Relaxed structures: P63/mmc TaS2(0001) on P42/mnm RuO2(101)

10 cells of TaS2(0001) on 4 of RuO2(101), with [5-4-10] along [010]; the film is strained by +4.0% and −2.1% in the plane and −0.8% along its normal. The learned potential PET-MAD placed the film on the substrate, for up to three pairs of terminations. DFT then relaxed up to 6 Å on each side of the interface, with the rest of the substrate held and the rest of the film rigid, and the same atoms of each slab alone.

The interface (80 O, 40 Ru, 40 S and 20 Ta atoms), relaxed in r2SCAN+rVV10:
180
Lattice="-8.9371 0 0 -4.4686 -10.8888 0 0 0 38.4" pbc="T T F"
O -12.111 -10.439 7.659
O -7.642 -10.439 7.659
O -7.996 -7.719 7.662
O -3.527 -7.719 7.662
O -7.642 -4.994 7.659
O -3.173 -4.994 7.659
O -7.996 -2.275 7.662
O -3.527 -2.275 7.662
Ru -8.822 -9.213 8.396
Ru -4.353 -9.213 8.396
Ru -11.283 -6.491 8.395
Ru -6.814 -6.491 8.395
Ru -8.822 -3.769 8.396
Ru -4.353 -3.769 8.396
Ru -6.814 -1.047 8.395
Ru -2.346 -1.047 8.395
O -9.838 -10.844 9.143
O -5.369 -10.844 9.143
O -10.27 -8.122 9.146
O -5.801 -8.122 9.146
O -9.838 -5.399 9.143
O -5.369 -5.399 9.143
O -5.801 -2.678 9.146
O -1.333 -2.678 9.146
O -12.541 -9.401 10.153
O -8.072 -9.401 10.153
O -7.565 -6.677 10.152
O -3.097 -6.677 10.152
O -8.072 -3.956 10.153
O -3.604 -3.956 10.153
O -7.565 -1.232 10.152
O -3.097 -1.232 10.152
Ru -11.152 -8.279 10.91
Ru -6.683 -8.279 10.91
Ru -8.956 -5.557 10.908
Ru -4.488 -5.557 10.908
Ru -6.683 -2.835 10.91
Ru -2.215 -2.835 10.91
Ru -8.956 -0.113 10.908
Ru -4.488 -0.113 10.908
O -10.31 -9.879 11.701
O -5.842 -9.879 11.701
O -9.797 -7.158 11.7
O -5.329 -7.158 11.7
O -10.31 -4.435 11.701
O -5.842 -4.435 11.701
O -5.329 -1.713 11.7
O -0.86 -1.713 11.7
O -12.041 -8.456 12.685
O -7.572 -8.456 12.685
O -8.068 -5.733 12.685
O -3.599 -5.733 12.685
O -7.572 -3.011 12.685
O -3.104 -3.011 12.685
O -8.068 -0.289 12.685
O -3.599 -0.289 12.685
Ru -11.171 -10.057 13.465
Ru -6.703 -10.057 13.465
Ru -8.937 -7.335 13.465
Ru -4.469 -7.335 13.465
Ru -6.703 -4.613 13.465
Ru -2.234 -4.613 13.465
Ru -8.937 -1.891 13.465
Ru -4.469 -1.891 13.465
O -9.795 -8.948 14.237
O -5.34 -8.939 14.248
O -10.311 -6.222 14.24
O -5.836 -6.222 14.246
O -9.798 -3.501 14.243
O -5.334 -3.498 14.239
O -5.843 -0.776 14.246
O -1.363 -0.772 14.241
O -12.04 -10.217 15.242
O -7.549 -10.225 15.238
O -8.075 -7.498 15.238
O -3.623 -7.503 15.239
O -7.555 -4.784 15.238
O -3.095 -4.776 15.234
O -8.079 -2.055 15.238
O -3.604 -2.058 15.231
Ru -8.91 -9.112 16.013
Ru -4.478 -9.114 16.033
Ru -11.196 -6.394 16.012
Ru -6.716 -6.394 16.031
Ru -8.914 -3.677 16.022
Ru -4.457 -3.664 16.016
Ru -2.234 -0.95 16.018
Ru -6.728 -0.936 16.024
O -10.336 -8.022 16.741
O -9.767 -10.734 16.752
O -5.316 -10.738 16.795
O -5.865 -8.005 16.813
O -9.794 -5.283 16.77
O -5.321 -5.279 16.772
O -5.868 -2.559 16.757
O -1.362 -2.56 16.773
O -12.559 -9.275 17.788
O -8.055 -9.261 17.784
O -7.584 -6.558 17.789
O -3.127 -6.556 17.777
O -8.058 -3.836 17.795
O -3.57 -3.828 17.765
O -7.589 -1.092 17.802
O -3.094 -1.108 17.761
Ru -11.097 -8.217 18.499
Ru -9.044 -5.489 18.531
Ru -4.561 -5.451 18.536
Ru -2.121 -2.772 18.527
Ru -6.606 -2.719 18.536
Ru -4.518 -0.028 18.515
Ru -6.623 -8.169 18.606
Ru -0.117 -0.015 18.596
O -10.273 -9.745 19.126
O -9.865 -7.024 19.145
O -5.328 -1.543 19.147
O -5.798 -9.689 19.231
O -5.423 -6.921 19.233
O -10.243 -4.275 19.238
O -5.746 -4.216 19.188
O -0.961 -1.538 19.238
S -13.183 -10.594 21.599
S -7.054 -8.344 21.611
S -3.812 -7.326 21.605
S -3.442 -4.03 21.635
S -3.049 -0.734 21.564
S -10.124 -9.485 21.734
S -6.62 -5.149 21.71
S -9.229 -2.983 21.704
S -6.189 -1.913 21.731
S -9.666 -6.153 21.771
Ta -6.219 -10.249 23.099
Ta -12.052 -9.075 23.213
Ta -8.977 -8.003 23.247
Ta -5.728 -6.918 23.157
Ta -2.736 -5.861 23.222
Ta -5.339 -3.683 23.226
Ta -2.24 -2.501 23.162
Ta -8.11 -1.462 23.247
Ta -4.929 -0.412 23.22
Ta -8.471 -4.701 23.32
S -6.99 -8.409 24.645
S -4.355 -10.535 24.724
S -3.406 -3.997 24.725
S -2.99 -0.72 24.701
S -10.15 -9.507 24.789
S -3.883 -7.314 24.77
S -9.709 -6.202 24.798
S -6.536 -5.178 24.775
S -9.309 -2.926 24.796
S -6.141 -1.884 24.763
S -8.272 -9.92 27.706
S -5.144 -8.831 27.706
S -10.953 -7.742 27.706
S -7.825 -6.653 27.706
S -4.697 -5.564 27.706
S -10.506 -4.476 27.706
S -7.378 -3.387 27.706
S -4.25 -2.298 27.706
S -1.122 -1.209 27.706
S -6.931 -0.12 27.706
Ta -6.351 -10.297 29.24
Ta -12.161 -9.208 29.24
Ta -9.033 -8.12 29.24
Ta -5.905 -7.031 29.24
Ta -2.777 -5.942 29.24
Ta -8.586 -4.853 29.24
Ta -5.458 -3.764 29.24
Ta -2.33 -2.675 29.24
Ta -8.139 -1.586 29.24
Ta -5.011 -0.497 29.24
S -8.275 -9.917 30.789
S -5.147 -8.828 30.789
S -10.956 -7.739 30.789
S -7.828 -6.65 30.789
S -4.7 -5.562 30.789
S -10.51 -4.473 30.789
S -7.382 -3.384 30.789
S -4.253 -2.295 30.789
S -1.125 -1.206 30.789
S -6.935 -0.117 30.789

The strained slab of P63/mmc TaS2(0001) alone (40 S and 20 Ta atoms), relaxed in r2SCAN+rVV10:
60
Lattice="-8.9371 0 0 -4.4686 -10.8888 0 0 0 22.4" pbc="T T F"
S -13.265 -10.561 6.638
S -10.138 -9.472 6.638
S -7.01 -8.384 6.638
S -3.883 -7.295 6.637
S -9.691 -6.205 6.637
S -6.562 -5.117 6.637
S -3.434 -4.028 6.639
S -9.244 -2.94 6.638
S -6.116 -1.85 6.638
S -2.988 -0.761 6.637
Ta -6.257 -10.177 8.187
Ta -12.066 -9.086 8.187
Ta -8.939 -7.998 8.187
Ta -5.812 -6.91 8.187
Ta -2.683 -5.824 8.187
Ta -8.489 -4.733 8.187
Ta -5.364 -3.642 8.187
Ta -2.236 -2.552 8.187
Ta -8.046 -1.465 8.187
Ta -4.917 -0.377 8.187
S -13.264 -10.555 9.727
S -10.136 -9.466 9.727
S -7.009 -8.378 9.727
S -3.881 -7.288 9.728
S -9.689 -6.199 9.727
S -6.56 -5.111 9.728
S -3.433 -4.022 9.726
S -9.243 -2.934 9.727
S -6.115 -1.843 9.727
S -2.987 -0.755 9.727
S -8.283 -9.926 12.669
S -5.155 -8.837 12.669
S -10.965 -7.748 12.669
S -7.837 -6.659 12.669
S -4.708 -5.57 12.669
S -10.518 -4.481 12.669
S -7.39 -3.392 12.669
S -4.262 -2.304 12.669
S -1.134 -1.215 12.669
S -6.943 -0.126 12.669
Ta -6.363 -10.303 14.204
Ta -12.172 -9.214 14.204
Ta -9.044 -8.125 14.204
Ta -5.916 -7.036 14.204
Ta -2.788 -5.947 14.204
Ta -8.597 -4.859 14.204
Ta -5.469 -3.77 14.204
Ta -2.341 -2.681 14.204
Ta -8.151 -1.592 14.204
Ta -5.023 -0.503 14.204
S -8.287 -9.923 15.753
S -5.159 -8.834 15.753
S -10.968 -7.745 15.753
S -7.84 -6.656 15.753
S -4.712 -5.567 15.753
S -10.521 -4.478 15.753
S -7.393 -3.389 15.753
S -4.265 -2.301 15.753
S -1.137 -1.212 15.753
S -6.946 -0.123 15.753
